Relaxed surfaces of NbTi2C3 (P-3m1)

Miller indices refer to the conventional cell with roughly a = 3.1 Å, c = 7.6 Å. A slab's termination, or an adsorbate's site, needn't be the most stable one. Unless it was free, the lattice is the bulk crystal's, which may come from another functional.

A (10-12) slab (12 C, 4 Nb and 8 Ti atoms), relaxed in r2SCAN:
24
Lattice="3.1024 0 0 0 9.2876 0 0 0 21.3987" pbc="T T F"
C 1.551 1.515 7.415
C 1.551 4.599 7.358
C 1.551 7.751 7.39
Ti 0 0.003 7.531
Ti 0 3.036 7.508
Nb 0 6.193 7.503
Ti 1.551 1.508 9.625
C 0 3.034 9.564
Nb 1.551 4.606 9.626
C 0 6.209 9.574
Ti 1.551 7.751 9.638
C 0 9.26 9.6
C 1.551 1.484 11.825
Nb 0 3.088 11.772
C 1.551 4.66 11.834
Ti 0 6.186 11.773
C 1.551 7.721 11.799
Ti 0 9.231 11.761
Nb 1.551 1.501 13.896
Ti 1.551 4.657 13.89
Ti 1.551 7.691 13.868
C 0 3.094 14.041
C 0 6.179 13.984
C 0 9.231 14.009

A (10-12) slab with H added as an adsorbate (24 C, 1 H, 8 Nb and 16 Ti atoms), relaxed in r2SCAN with the first 24 atoms held:
49
Lattice="6.2048 0 0 0 9.2876 0 0 0 21.3987" pbc="T T F"
C 1.551 4.599 6.108
C 4.654 4.599 6.108
C 1.551 7.751 6.14
C 4.654 7.751 6.14
C 1.551 1.515 6.165
C 4.654 1.515 6.165
Ti 0 0.003 6.281
Ti 3.102 0.003 6.281
Ti 0 3.036 6.258
Ti 3.102 3.036 6.258
Nb 0 6.193 6.253
Nb 3.102 6.193 6.253
C 0 3.034 8.314
C 3.102 3.034 8.314
C 0 6.209 8.324
C 3.102 6.209 8.324
Ti 1.551 1.508 8.375
Ti 4.654 1.508 8.375
Nb 1.551 4.606 8.376
Nb 4.654 4.606 8.376
Ti 1.551 7.751 8.388
Ti 4.654 7.751 8.388
C 0 9.26 8.35
C 3.102 9.26 8.35
Nb 0 3.084 10.522
Nb 3.102 3.084 10.512
Ti 0 6.188 10.52
Ti 3.102 6.182 10.519
Ti 0 9.235 10.507
Ti 3.102 9.243 10.497
C 1.55 1.483 10.576
C 4.655 1.483 10.576
C 1.549 4.66 10.596
C 4.656 4.66 10.596
C 1.549 7.719 10.557
C 4.656 7.719 10.557
Nb 1.548 1.501 12.642
Nb 4.657 1.501 12.642
Ti 1.583 4.621 12.631
Ti 4.622 4.621 12.631
Ti 1.584 7.719 12.598
Ti 4.62 7.719 12.598
C 3.102 6.173 12.727
C 0 3.081 12.788
C 3.102 3.09 12.803
C 0 6.162 12.803
C 0 9.233 12.755
C 3.102 9.22 12.756
H 0 6.427 13.891

A (10-12) slab (24 C, 8 Nb and 16 Ti atoms), relaxed in HSE06+D4 with the first 24 atoms held:
48
Lattice="6.2048 0 0 0 9.2876 0 0 0 21.3987" pbc="T T F"
C 1.551 4.599 6.108
C 4.654 4.599 6.108
C 1.551 7.751 6.14
C 4.654 7.751 6.14
C 1.551 1.515 6.165
C 4.654 1.515 6.165
Ti 0 0.003 6.281
Ti 3.102 0.003 6.281
Ti 0 3.036 6.258
Ti 3.102 3.036 6.258
Nb 0 6.193 6.253
Nb 3.102 6.193 6.253
C 0 3.034 8.314
C 3.102 3.034 8.314
C 0 6.209 8.324
C 3.102 6.209 8.324
Ti 1.551 1.508 8.375
Ti 4.654 1.508 8.375
Nb 1.551 4.606 8.376
Nb 4.654 4.606 8.376
Ti 1.551 7.751 8.388
Ti 4.654 7.751 8.388
C 0 9.26 8.35
C 3.102 9.26 8.35
C 1.551 1.487 10.54
C 4.654 1.487 10.54
Nb 0 3.094 10.488
Nb 3.102 3.094 10.488
Ti 0 6.182 10.493
Ti 3.102 6.182 10.493
C 1.551 7.724 10.515
C 4.654 7.724 10.515
Ti 0 9.234 10.481
Ti 3.102 9.234 10.481
C 1.551 4.664 10.558
C 4.654 4.664 10.558
Nb 1.551 1.507 12.584
Nb 4.654 1.507 12.584
Ti 1.551 4.66 12.583
Ti 4.654 4.66 12.583
Ti 1.551 7.692 12.557
Ti 4.654 7.692 12.557
C 0 3.098 12.735
C 3.102 3.098 12.735
C 0 6.187 12.67
C 3.102 6.187 12.67
C 0 9.237 12.682
C 3.102 9.237 12.682

A (10-12) slab with H added as an adsorbate (24 C, 1 H, 8 Nb and 16 Ti atoms), relaxed in HSE06+D4 with the first 24 atoms held:
49
Lattice="6.2048 0 0 0 9.2876 0 0 0 21.3987" pbc="T T F"
C 1.551 4.599 6.108
C 4.654 4.599 6.108
C 1.551 7.751 6.14
C 4.654 7.751 6.14
C 1.551 1.515 6.165
C 4.654 1.515 6.165
Ti 0 0.003 6.281
Ti 3.102 0.003 6.281
Ti 0 3.036 6.258
Ti 3.102 3.036 6.258
Nb 0 6.193 6.253
Nb 3.102 6.193 6.253
C 0 3.034 8.314
C 3.102 3.034 8.314
C 0 6.209 8.324
C 3.102 6.209 8.324
Ti 1.551 1.508 8.375
Ti 4.654 1.508 8.375
Nb 1.551 4.606 8.376
Nb 4.654 4.606 8.376
Ti 1.551 7.751 8.388
Ti 4.654 7.751 8.388
C 0 9.26 8.35
C 3.102 9.26 8.35
C 1.549 1.485 10.539
C 4.655 1.485 10.539
Nb 0 3.086 10.491
Nb 3.102 3.087 10.48
Ti 0 6.185 10.494
Ti 3.102 6.181 10.488
C 1.549 7.721 10.522
C 4.656 7.721 10.522
Ti 0 9.241 10.477
Ti 3.102 9.249 10.466
C 1.549 4.663 10.567
C 4.656 4.663 10.567
Ti 1.588 7.724 12.537
Ti 4.616 7.724 12.537
Nb 1.547 1.506 12.581
Nb 4.658 1.506 12.581
Ti 1.586 4.623 12.573
Ti 4.619 4.623 12.573
C 0 3.083 12.73
C 3.102 3.094 12.742
C 0 6.168 12.732
C 3.102 6.18 12.664
C 0 9.238 12.683
C 3.102 9.225 12.683
H 0 6.4 13.826
